Relaxed structures from a DFT study of Fe on In's site at the I1 stacking fault on (0001) in InN (P63mc)

They can include metastable forms and reference structures, such as a clean host or a free molecule. Learned potentials proposed many of the starting structures, and made any amorphous part.

A guest at one site (FeIn107N108, net moment 5 μB), relaxed in r2SCAN:
216
Lattice="10.6427 -6.1446 0 0 12.2892 0 -1.7738 1.0241 25.7689" pbc="T T T"
N 3.547 0.01 2.128
N 1.783 3.067 2.128
N 5.312 3.067 2.128
N 5.321 -3.071 2.153
N 8.87 -3.073 2.153
N 7.095 -0.001 2.154
N 8.867 3.071 2.153
N 0.001 6.143 2.153
N 3.547 6.145 2.154
N 7.093 6.143 2.153
N 1.773 9.218 2.153
N -0.001 12.288 2.154
In 7.095 -4.097 2.845
In 1.778 -1.02 2.837
In 5.316 -1.02 2.837
In 8.869 -1.025 2.845
In 0.006 2.05 2.837
In 3.547 2.048 2.849
In 7.089 2.05 2.837
In 1.775 5.114 2.837
In 5.32 5.114 2.837
In 8.868 5.12 2.845
In 0 8.192 2.844
In 3.547 8.193 2.845
N 7.095 -4.097 5.015
N 1.776 -1.023 5.009
N 5.319 -1.023 5.009
N 8.868 -1.024 5.015
N 0.002 2.049 5.009
N 3.548 2.048 5.017
N 7.092 2.049 5.009
N 1.774 5.117 5.009
N 5.321 5.117 5.009
N 8.869 5.12 5.015
N 0 8.193 5.015
N 3.547 8.192 5.015
In 5.321 -3.071 5.706
In 8.87 -3.073 5.706
In 0.001 0 5.705
In 3.547 -0.001 5.711
In 7.093 0.001 5.704
In 1.773 3.072 5.71
In 5.322 3.072 5.711
In 8.867 3.071 5.706
In 0.001 6.144 5.706
In 3.547 6.143 5.704
In 7.093 6.143 5.706
In 1.773 9.218 5.706
N 5.321 -3.072 7.878
N 8.869 -3.073 7.878
N 0 -0.001 7.876
N 3.547 -0.001 7.881
N 7.094 0 7.876
N 1.774 3.072 7.88
N 5.321 3.072 7.881
N 8.868 3.071 7.878
N 0 6.144 7.878
N 3.548 6.144 7.876
N 7.094 6.144 7.877
N 1.773 9.217 7.877
In 7.094 -4.097 8.572
In 1.773 -1.025 8.574
In 5.322 -1.025 8.574
In 8.868 -1.024 8.571
In -0.001 2.047 8.573
In 3.548 2.048 8.574
In 7.096 2.047 8.574
In 1.774 5.121 8.573
In 5.321 5.121 8.574
In 8.868 5.12 8.571
In 0 8.193 8.572
In 3.547 8.193 8.571
N 1.773 -1.024 10.745
N 5.323 -1.025 10.745
N 8.869 -1.024 10.743
N -0.001 2.048 10.743
N 3.548 2.048 10.744
N 7.096 2.047 10.745
N 1.774 5.121 10.743
N 5.321 5.12 10.745
N 8.868 5.12 10.743
N 0 8.194 10.743
N 3.547 8.194 10.743
N 7.094 8.192 10.743
In 5.321 -3.073 11.442
In 8.868 -3.073 11.439
In 3.548 -0.001 11.441
In 7.096 -0.001 11.444
In 1.773 3.072 11.439
In 5.322 3.071 11.441
In 8.869 3.072 11.442
In 0 6.145 11.439
In 3.547 6.145 11.44
In 7.095 6.144 11.443
In 1.774 9.217 11.444
In -0.002 12.289 11.44
N 5.321 -3.073 13.62
N 8.867 -3.074 13.616
N 3.549 -0.001 13.617
N 7.095 0 13.623
N 1.773 3.072 13.615
N 5.322 3.071 13.617
N 8.869 3.072 13.62
N 0 6.146 13.616
N 3.547 6.146 13.617
N 7.095 6.144 13.622
N 1.773 9.216 13.622
N -0.002 12.289 13.617
In 8.869 -5.12 14.322
In 7.096 -2.05 14.321
In 3.548 -2.047 14.321
In 1.773 1.023 14.313
In 5.32 1.024 14.322
In 8.87 1.024 14.321
In -0.002 4.097 14.313
In 3.548 4.097 14.313
In 7.094 4.095 14.321
In 1.773 7.167 14.322
In 5.319 7.168 14.321
In -0.001 10.242 14.321
N 8.871 -5.119 16.494
N 7.097 -2.051 16.493
N 3.548 -2.045 16.493
N 1.773 1.023 16.481
N 5.318 1.025 16.495
N 8.872 1.023 16.493
N -0.001 4.096 16.48
N 3.548 4.096 16.481
N 7.092 4.094 16.493
N 1.773 7.165 16.495
N 5.317 7.167 16.493
N -0.001 10.244 16.493
In 5.321 -3.073 17.184
In 8.875 -3.07 17.19
In 0.005 0.004 17.19
In 3.541 0.004 17.19
In 7.095 0 17.181
In 1.773 3.072 17.168
In 5.314 3.075 17.19
In 8.868 3.072 17.184
In 0 6.137 17.19
In 3.546 6.137 17.19
In 7.095 6.144 17.181
In 1.773 9.216 17.181
N 1.773 3.072 19.325
N 5.321 -3.073 19.356
N 8.883 -3.067 19.364
N 0.012 0.01 19.364
N 3.535 0.01 19.364
N 7.096 -0.001 19.351
N 5.306 3.078 19.364
N 8.869 3.072 19.356
N 0.002 6.129 19.364
N 3.545 6.129 19.364
N 7.094 6.144 19.351
N 1.773 9.218 19.351
In 7.101 -2.05 20.044
In 3.546 -2.043 20.044
In 5.322 1.023 20.04
In 8.873 1.019 20.044
In 7.089 4.094 20.044
In 1.773 7.169 20.04
In 5.317 7.164 20.044
In 8.868 7.168 20.04
In 0.001 10.247 20.044
In 1.773 1.053 20.076
In 0.025 4.081 20.076
In 3.521 4.081 20.076
N 7.117 -2.058 22.214
N 3.544 -2.024 22.214
N 5.325 1.021 22.207
N 8.888 1.009 22.214
N 7.072 4.086 22.214
N 1.773 7.173 22.207
N 5.301 7.154 22.214
N 8.864 7.166 22.207
N 0.003 10.265 22.214
N 1.773 1.176 22.263
N 0.132 4.02 22.263
N 3.415 4.02 22.263
In 5.321 -3.073 22.894
In 8.91 -3.077 22.896
In 0.017 0.038 22.896
In 3.53 0.038 22.896
In 7.099 -0.003 22.898
Fe 1.774 3.072 22.911
In 5.28 3.068 22.896
In 8.869 3.072 22.894
In 0.024 6.11 22.896
In 3.523 6.111 22.896
In 7.09 6.142 22.898
In 1.773 9.222 22.898
N 1.774 3.072 24.904
N 5.321 -3.073 25.063
N 8.874 -3.074 25.063
N 0.001 0.005 25.062
N 3.546 0.004 25.062
N 7.096 -0.001 25.065
N 5.316 3.071 25.062
N 8.869 3.072 25.063
N 0.003 6.141 25.062
N 3.544 6.141 25.062
N 7.093 6.143 25.065
N 1.773 9.218 25.065
In 1.773 1.049 25.72
In 0.021 4.084 25.72
In 3.526 4.084 25.72
In 7.099 -2.051 25.751
In 3.547 -2.044 25.751
In 5.323 1.023 25.754
In 7.091 4.094 25.751
In -1.77 7.166 25.751
In 1.773 7.17 25.754
In 5.317 7.166 25.751
In 8.867 7.167 25.754
In 0 10.246 25.751

A guest at one site (FeIn107N108, net moment 5 μB), relaxed in r2SCAN:
216
Lattice="10.6427 -6.1446 0 0 12.2892 0 -1.7738 1.0241 25.7689" pbc="T T T"
N 5.321 -3.073 2.166
N 8.867 -3.071 2.161
N 3.547 -0.002 2.162
N 7.095 -0.001 2.168
N 1.773 3.072 2.161
N 5.322 3.073 2.162
N 8.868 3.072 2.166
N -0.002 6.145 2.161
N 3.549 6.145 2.162
N 7.095 6.144 2.167
N 1.773 9.216 2.167
N 0 12.287 2.162
In 7.096 -4.096 2.86
In 1.773 -1.023 2.861
In 5.32 -1.024 2.86
In 8.87 -1.025 2.861
In -0.002 2.047 2.852
In 3.548 2.047 2.852
In 7.094 2.049 2.86
In 1.773 5.122 2.852
In 5.32 5.12 2.861
In 8.87 5.12 2.86
In -0.001 8.191 2.86
In 3.548 8.191 2.86
N 7.097 -4.094 5.032
N 1.773 -1.021 5.034
N 5.318 -1.023 5.032
N 8.871 -1.026 5.034
N -0.002 2.047 5.02
N 3.548 2.047 5.02
N 7.092 2.05 5.032
N 1.773 5.122 5.02
N 5.318 5.119 5.034
N 8.872 5.121 5.032
N -0.001 8.189 5.032
N 3.548 8.189 5.032
In 5.321 -3.073 5.724
In 8.875 -3.076 5.729
In 0 0.006 5.729
In 3.546 0.006 5.729
In 7.095 -0.001 5.72
In 1.773 3.072 5.705
In 5.315 3.069 5.729
In 8.869 3.072 5.724
In 0.005 6.14 5.729
In 3.542 6.14 5.729
In 7.094 6.144 5.72
In 1.773 9.217 5.72
N 5.321 -3.073 7.896
N 8.883 -3.078 7.903
N 0.002 0.015 7.903
N 3.545 0.015 7.903
N 7.095 -0.001 7.89
N 1.773 3.072 7.863
N 5.306 3.066 7.903
N 8.868 3.072 7.896
N 0.012 6.134 7.903
N 3.535 6.134 7.903
N 7.095 6.144 7.89
N 1.773 9.216 7.89
In 7.101 -4.096 8.583
In 1.773 -1.025 8.582
In 5.317 -1.02 8.583
In 8.868 -1.024 8.582
In 7.089 2.049 8.583
In 0.025 2.063 8.613
In 3.521 2.063 8.613
In 1.773 5.09 8.613
In 5.321 5.12 8.582
In 8.873 5.125 8.583
In 0.002 8.187 8.583
In 3.545 8.187 8.583
N 8.867 -1.024 10.749
N 5.322 5.121 10.749
N 1.774 11.263 10.749
N 7.117 -4.088 10.753
N 5.303 -1.01 10.753
N 0.133 2.125 10.799
N 3.414 2.125 10.799
N 7.073 2.056 10.753
N 1.774 4.965 10.799
N 8.887 5.135 10.753
N 0.003 8.169 10.753
N 3.544 8.169 10.753
In 5.321 -3.073 11.437
In 8.911 -3.072 11.439
In 0.021 0.036 11.439
In 3.526 0.036 11.439
In 7.092 0.001 11.441
Fe 1.773 3.072 11.447
In 5.279 3.072 11.439
In 8.869 3.072 11.437
In 0.02 6.107 11.439
In 3.527 6.107 11.439
In 7.097 6.146 11.441
In 1.773 9.213 11.441
N 1.773 3.072 13.451
N 5.321 -3.073 13.611
N 8.873 -3.076 13.611
N -0.001 0.005 13.611
N 3.547 0.005 13.611
N 7.097 -0.002 13.614
N 5.316 3.069 13.611
N 8.868 3.072 13.611
N 0.005 6.141 13.611
N 3.542 6.141 13.611
N 7.092 6.142 13.614
N 1.773 9.219 13.614
In 7.099 -2.052 14.306
In 3.547 -2.043 14.306
In 1.773 1.049 14.273
In 5.323 1.022 14.31
In 8.873 1.021 14.306
In 0.022 4.083 14.273
In 3.525 4.083 14.273
In 7.09 4.093 14.306
In 1.773 7.171 14.31
In 5.316 7.166 14.306
In 8.866 7.167 14.31
In -0.001 10.246 14.306
N 1.773 1.034 16.45
N 0.009 4.09 16.45
N 3.538 4.09 16.45
N 3.547 -2.047 16.476
N 7.096 -2.05 16.476
N 5.322 1.023 16.478
N 8.87 1.023 16.476
N 7.093 4.095 16.476
N 1.773 7.169 16.478
N 5.319 7.167 16.476
N 8.867 7.168 16.478
N -0.001 10.242 16.476
In 5.321 -3.073 17.168
In 8.875 -3.071 17.16
In 0.004 0.004 17.16
In 3.542 0.004 17.16
In 7.095 -0.001 17.169
In 1.773 3.072 17.171
In 5.314 3.074 17.16
In 8.868 3.072 17.168
In 0.001 6.137 17.16
In 3.546 6.137 17.16
In 7.094 6.144 17.168
In 1.773 9.217 17.168
N 5.321 -3.073 19.338
N 8.871 -3.071 19.332
N 0.002 0.001 19.332
N 3.544 0.001 19.332
N 7.094 0 19.339
N 1.773 3.072 19.339
N 5.318 3.073 19.332
N 8.868 3.072 19.338
N 0 6.141 19.332
N 3.547 6.141 19.332
N 7.095 6.144 19.339
N 1.773 9.216 19.339
In 8.87 -5.12 20.027
In 3.547 -2.047 20.03
In 7.096 -2.05 20.03
In 1.773 1.023 20.034
In 5.319 1.025 20.027
In 8.87 1.023 20.03
In -0.001 4.096 20.034
In 3.547 4.096 20.034
In 7.093 4.095 20.03
In 1.773 7.166 20.027
In 5.319 7.167 20.029
In -0.001 10.242 20.029
N 8.869 -5.121 22.199
N 3.547 -2.048 22.201
N 7.095 -2.049 22.201
N 1.773 1.023 22.204
N 5.32 1.024 22.199
N 8.869 1.024 22.201
N 0 4.096 22.204
N 3.547 4.096 22.204
N 7.094 4.095 22.201
N 1.773 7.168 22.199
N 5.32 7.168 22.2
N -0.001 10.241 22.2
In 8.868 -3.074 22.896
In 3.548 -0.001 22.897
In 7.094 0 22.893
In 1.774 3.072 22.897
In 5.321 3.071 22.897
In 8.868 3.072 22.895
In 0 6.145 22.896
In 3.547 6.145 22.896
In 7.094 6.144 22.894
In 1.773 9.217 22.894
In 5.32 9.216 22.895
In -0.001 12.288 22.896
N 8.868 -3.073 25.067
N 3.548 -0.001 25.068
N 7.094 0 25.065
N 1.774 3.072 25.068
N 5.322 3.071 25.068
N 8.869 3.073 25.067
N 0 6.145 25.067
N 3.548 6.145 25.067
N 7.094 6.144 25.066
N 1.773 9.217 25.066
N 5.32 9.216 25.067
N -0.001 12.288 25.067
In 3.547 -2.049 25.763
In 7.094 -2.048 25.76
In 1.773 1.022 25.761
In 5.321 1.023 25.764
In 8.867 1.024 25.76
In -0.001 4.096 25.759
In 3.548 4.097 25.761
In 7.095 4.096 25.763
In 1.774 7.169 25.76
In 5.321 7.168 25.764
In 8.868 7.167 25.76
In 0 10.24 25.764

A guest at one site (FeIn107N108, net moment 5 μB), relaxed in r2SCAN:
216
Lattice="10.6427 -6.1446 0 0 12.2892 0 -1.7738 1.0241 25.7689" pbc="T T T"
N 5.321 -3.073 2.16
N 8.868 -3.072 2.158
N 0 0 2.159
N 3.548 0 2.159
N 7.095 0 2.16
N 1.774 3.072 2.158
N 5.322 3.072 2.16
N 8.869 3.072 2.158
N 0 6.144 2.159
N 3.548 6.144 2.158
N 7.095 6.145 2.159
N 1.774 9.216 2.16
In 7.095 -4.097 2.855
In 1.774 -1.025 2.853
In 5.322 -1.024 2.853
In 8.869 -1.024 2.855
In 0 2.048 2.853
In 3.548 2.048 2.853
In 7.096 2.048 2.855
In 1.774 5.12 2.852
In 5.322 5.121 2.855
In 8.869 5.12 2.852
In 0 8.192 2.855
In 3.548 8.192 2.855
N 7.095 -4.096 5.026
N 1.774 -1.024 5.023
N 5.321 -1.024 5.023
N 8.869 -1.024 5.026
N 0 2.048 5.023
N 3.548 2.048 5.023
N 7.096 2.048 5.027
N 1.774 5.12 5.023
N 5.322 5.121 5.026
N 8.87 5.121 5.023
N 0 8.192 5.026
N 3.548 8.192 5.027
In 5.321 -3.071 5.721
In 8.87 -3.073 5.719
In 0 0 5.718
In 3.547 0 5.718
In 7.093 -0.001 5.721
In 1.774 3.072 5.718
In 5.321 3.072 5.719
In 8.87 3.074 5.721
In 0.002 6.143 5.72
In 3.546 6.143 5.721
In 7.098 6.144 5.72
In 1.774 9.217 5.719
N 5.319 -3.067 7.892
N 8.87 -3.073 7.89
N 0.003 0.001 7.887
N 3.545 0.001 7.887
N 7.089 -0.001 7.892
N 1.774 3.069 7.887
N 5.32 3.071 7.89
N 8.872 3.077 7.893
N 0.003 6.139 7.892
N 3.544 6.139 7.893
N 7.101 6.144 7.892
N 1.774 9.218 7.89
In 7.093 -4.094 8.58
In 1.774 -1.023 8.586
In 5.313 -1.019 8.594
In 8.866 -1.024 8.58
In 0.002 2.047 8.586
In 3.546 2.047 8.586
In 7.097 2.05 8.58
In 1.774 5.11 8.595
In 5.325 5.121 8.58
In 8.878 5.126 8.595
In 0.001 8.19 8.58
In 3.547 8.19 8.58
N 7.088 -4.09 10.749
N 8.86 -1.021 10.749
N 7.103 2.054 10.749
N 5.331 5.124 10.749
N 0.002 8.183 10.749
N 3.546 8.183 10.749
N 5.299 -1.011 10.771
N -0.001 2.049 10.755
N 3.55 2.049 10.755
N 1.774 5.094 10.771
N 8.892 5.133 10.771
N 1.774 11.263 10.755
In 8.864 -3.07 11.44
In 7.087 0.006 11.446
In 5.326 3.075 11.44
In 8.879 3.076 11.446
In -0.001 6.134 11.446
In 3.549 6.134 11.446
In 7.103 6.151 11.446
In 1.774 9.211 11.44
In 5.312 9.22 11.446
In 0.025 0.014 11.484
In 3.523 0.014 11.484
In 1.774 3.043 11.484
N 5.3 -3.058 13.623
N 8.864 -3.07 13.613
N 7.072 0.011 13.623
N 5.326 3.075 13.613
N 8.89 3.086 13.623
N 0.002 6.119 13.623
N 3.546 6.119 13.623
N 7.118 6.156 13.623
N 1.774 9.211 13.613
N 0.132 0.076 13.677
N 3.415 0.077 13.677
N 1.774 2.919 13.677
In 8.911 -5.115 14.313
In 3.522 -2.015 14.313
In 7.089 -2.045 14.311
Fe 1.774 1.024 14.324
In 5.279 1.029 14.313
In 8.869 1.024 14.311
In 0.016 4.057 14.313
In 3.531 4.057 14.313
In 7.101 4.1 14.311
In 1.774 7.162 14.311
In 5.321 7.168 14.311
In 0.026 10.274 14.313
N 1.774 1.024 16.32
N 8.873 -5.119 16.478
N 3.544 -2.045 16.478
N 7.093 -2.048 16.479
N 5.317 1.025 16.478
N 8.869 1.024 16.479
N 0.001 4.091 16.478
N 3.546 4.091 16.478
N 7.097 4.097 16.479
N 1.774 7.166 16.479
N 5.321 7.168 16.479
N 0.004 10.244 16.478
In 0.022 0.012 17.135
In 3.526 0.012 17.135
In 1.774 3.047 17.135
In 5.317 -3.07 17.167
In 8.867 -3.071 17.17
In 7.091 0.002 17.167
In 5.324 3.073 17.17
In 8.873 3.075 17.167
In 0 6.14 17.167
In 3.547 6.14 17.167
In 7.099 6.146 17.167
In 1.774 9.214 17.17
N 5.32 -3.072 19.337
N 8.868 -3.072 19.338
N 0.009 0.005 19.312
N 3.538 0.005 19.312
N 7.094 0 19.337
N 1.774 3.061 19.312
N 5.322 3.073 19.338
N 8.87 3.073 19.337
N 0 6.143 19.337
N 3.547 6.143 19.337
N 7.097 6.145 19.337
N 1.774 9.216 19.338
In 8.875 -5.123 20.021
In 3.546 -2.042 20.021
In 7.094 -2.048 20.03
In 1.774 1.024 20.033
In 5.315 1.022 20.021
In 8.869 1.024 20.028
In 0.005 4.092 20.021
In 3.543 4.092 20.021
In 7.096 4.096 20.03
In 1.774 7.168 20.03
In 5.321 7.168 20.028
In 0.001 10.247 20.021
N 8.871 -5.122 22.193
N 3.547 -2.046 22.193
N 7.095 -2.049 22.2
N 1.774 1.024 22.201
N 5.319 1.022 22.193
N 8.869 1.024 22.199
N 0.002 4.095 22.193
N 3.545 4.095 22.193
N 7.095 4.096 22.2
N 1.774 7.169 22.2
N 5.321 7.168 22.199
N 0 10.243 22.193
In 5.32 -3.072 22.891
In 8.87 -3.073 22.888
In 0 -0.001 22.895
In 3.548 -0.001 22.895
In 7.094 0.001 22.89
In 1.774 3.073 22.895
In 5.32 3.071 22.889
In 8.871 3.073 22.891
In 0 6.143 22.891
In 3.548 6.143 22.891
In 7.097 6.145 22.891
In 1.774 9.218 22.889
N 5.321 -3.072 25.062
N 8.869 -3.073 25.06
N 0 -0.001 25.064
N 3.548 0 25.065
N 7.095 0 25.062
N 1.774 3.072 25.064
N 5.321 3.072 25.06
N 8.87 3.072 25.062
N 0 6.144 25.062
N 3.548 6.144 25.062
N 7.096 6.145 25.062
N 1.774 9.217 25.06
In 3.547 -2.049 25.758
In 7.095 -2.048 25.755
In -1.774 1.024 25.757
In 1.774 1.024 25.758
In 5.322 1.025 25.758
In -0.001 4.096 25.757
In 3.549 4.096 25.758
In 7.095 4.096 25.755
In -1.774 7.168 25.756
In 1.774 7.169 25.755
In 5.321 7.169 25.756
In 0 10.24 25.758

A guest at one site (FeIn107N108, net moment 5 μB), relaxed in r2SCAN:
216
Lattice="10.6427 -6.1446 0 0 12.2892 0 -1.7738 1.0241 25.7689" pbc="T T T"
In 5.321 -3.071 -0.002
In 8.87 -3.074 -0.002
In 0.001 0 -0.001
In 7.094 0 -0.001
In 8.868 3.071 -0.002
In 0.001 6.144 -0.002
In 3.547 6.143 -0.001
In 7.093 6.144 -0.002
In 1.773 9.218 -0.002
N 5.322 -3.069 2.17
N 8.871 -3.075 2.17
N 0.002 0.001 2.172
N 3.547 -0.001 2.158
N 7.092 0.001 2.172
N 1.773 3.073 2.158
N 5.322 3.073 2.158
N 8.866 3.07 2.17
N 0.003 6.143 2.17
N 3.547 6.141 2.172
N 7.091 6.143 2.17
N 1.773 9.22 2.17
In 3.547 2.048 2.845
In 7.095 -4.097 2.861
In 1.779 -1.02 2.867
In 5.315 -1.02 2.867
In 8.869 -1.024 2.858
In 0.007 2.051 2.867
In 7.089 2.051 2.867
In 1.774 5.113 2.867
In 5.321 5.113 2.867
In 8.869 5.12 2.858
In 0 8.193 2.861
In 3.547 8.193 2.858
N 7.096 -4.096 5.034
N 1.786 -1.014 5.041
N 5.31 -1.014 5.041
N 8.87 -1.025 5.027
N 3.548 2.048 5.003
N 0.015 2.054 5.041
N 7.081 2.054 5.041
N 1.777 5.105 5.041
N 5.319 5.105 5.041
N 8.868 5.12 5.027
N 0 8.193 5.034
N 3.548 8.194 5.027
In 5.32 -3.066 5.721
In 8.875 -3.074 5.721
In -0.001 -0.001 5.717
In 7.097 -0.001 5.717
In 8.863 3.071 5.721
In 0.005 6.14 5.721
In 3.548 6.146 5.717
In 7.091 6.14 5.721
In 1.776 9.223 5.721
In 3.548 0.03 5.753
In 1.8 3.057 5.753
In 5.296 3.058 5.753
N 8.892 -3.082 7.891
N 5.319 -3.048 7.891
N 7.1 -0.003 7.884
N 3.548 0.152 7.94
N 1.906 2.996 7.94
N 5.19 2.996 7.94
N 8.847 3.063 7.891
N 0.02 6.13 7.891
N 3.548 6.15 7.884
N 7.076 6.13 7.891
N 1.778 9.241 7.891
N -0.004 12.286 7.884
In 7.096 -4.096 8.571
In 1.791 -0.986 8.573
In 5.305 -0.986 8.573
In 8.874 -1.027 8.576
In 0.042 2.043 8.573
Fe 3.548 2.048 8.587
In 7.055 2.044 8.573
In 1.799 5.087 8.573
In 5.297 5.087 8.573
In 8.865 5.118 8.576
In 0.001 8.193 8.571
In 3.548 8.198 8.576
N 3.548 2.048 10.581
N 7.096 -4.096 10.739
N 1.775 -1.019 10.739
N 5.322 -1.019 10.739
N 8.872 -1.025 10.744
N 0.006 2.046 10.739
N 7.091 2.046 10.739
N 1.779 5.118 10.739
N 5.318 5.118 10.739
N 8.867 5.119 10.744
N 0.001 8.193 10.739
N 3.548 8.195 10.744
In 5.323 -3.067 11.432
In 8.874 -3.076 11.432
In 3.548 0.024 11.398
In 7.098 -0.001 11.436
In 1.795 3.06 11.398
In 5.301 3.06 11.398
In 8.865 3.069 11.432
In 0.006 6.142 11.432
In 3.548 6.147 11.436
In 7.091 6.143 11.432
In 1.774 9.222 11.432
In -0.001 12.288 11.436
N 5.323 -3.069 13.608
N 8.872 -3.075 13.608
N 3.548 0.011 13.581
N 7.097 -0.001 13.61
N 1.784 3.067 13.581
N 5.312 3.067 13.581
N 8.866 3.07 13.608
N 0.004 6.143 13.608
N 3.548 6.147 13.61
N 7.092 6.143 13.608
N 1.773 9.221 13.608
N -0.002 12.288 13.611
In 3.548 -2.038 14.295
In 7.099 -2.049 14.307
In 1.775 1.024 14.299
In 5.321 1.024 14.299
In 8.872 1.021 14.307
In 0.01 4.091 14.295
In 3.548 4.095 14.299
In 7.086 4.091 14.295
In 1.775 7.172 14.308
In 5.321 7.172 14.308
In 8.867 7.166 14.308
In -0.003 10.24 14.308
N 3.547 -2.044 16.468
N 7.096 -2.049 16.477
N 1.774 1.024 16.471
N 5.32 1.024 16.47
N 8.869 1.023 16.477
N 0.003 4.094 16.468
N 3.547 4.095 16.471
N 7.091 4.094 16.468
N 1.774 7.17 16.477
N 5.321 7.17 16.477
N 8.868 7.167 16.477
N -0.002 10.24 16.477
In 5.32 -3.07 17.168
In 8.871 -3.072 17.168
In 0.001 0 17.168
In 3.547 0.001 17.169
In 7.094 0 17.168
In 1.775 3.071 17.169
In 5.32 3.071 17.169
In 8.866 3.072 17.168
In 0.001 6.142 17.168
In 3.547 6.143 17.168
In 7.094 6.142 17.167
In 1.775 9.219 17.167
N 5.32 -3.072 19.339
N 8.869 -3.072 19.339
N 0 0 19.339
N 3.547 0 19.339
N 7.094 0 19.339
N 1.774 3.072 19.339
N 5.321 3.072 19.339
N 8.868 3.072 19.339
N -0.001 6.144 19.339
N 3.547 6.144 19.339
N 7.094 6.143 19.338
N 1.774 9.218 19.338
In 3.547 -2.048 20.035
In 7.094 -2.048 20.033
In 1.773 1.023 20.034
In 5.321 1.024 20.034
In 8.868 1.024 20.033
In 0 4.096 20.034
In 3.547 4.096 20.034
In 7.094 4.096 20.035
In 1.773 7.169 20.032
In 5.321 7.169 20.033
In 8.868 7.168 20.032
In -0.001 10.24 20.033
N 7.094 -2.048 22.205
N 1.773 1.023 22.205
N 5.321 1.023 22.205
N 8.867 1.024 22.205
N -0.001 4.096 22.205
N 3.548 4.096 22.205
N 7.095 4.096 22.206
N 1.773 7.169 22.203
N 5.322 7.169 22.205
N 8.867 7.168 22.203
N -0.001 10.24 22.205
N 3.547 10.24 22.206
In 5.321 -3.073 22.901
In 8.867 -3.073 22.898
In 3.548 -0.001 22.899
In 7.095 0 22.902
In 1.773 3.072 22.897
In 5.321 3.071 22.899
In 8.868 3.072 22.901
In 0 6.145 22.898
In 3.547 6.146 22.898
In 7.094 6.145 22.902
In 1.773 9.216 22.902
In -0.002 12.288 22.898
N 5.321 -3.073 25.072
N 8.867 -3.074 25.068
N 3.549 0 25.069
N 7.095 0 25.074
N 1.773 3.072 25.067
N 5.322 3.071 25.069
N 8.869 3.072 25.072
N 0 6.146 25.068
N 3.547 6.146 25.068
N 7.095 6.144 25.074
N 1.773 9.217 25.074
N -0.002 12.289 25.068
In 1.773 1.023 25.759
In -0.002 4.097 25.758
In 3.548 4.097 25.759
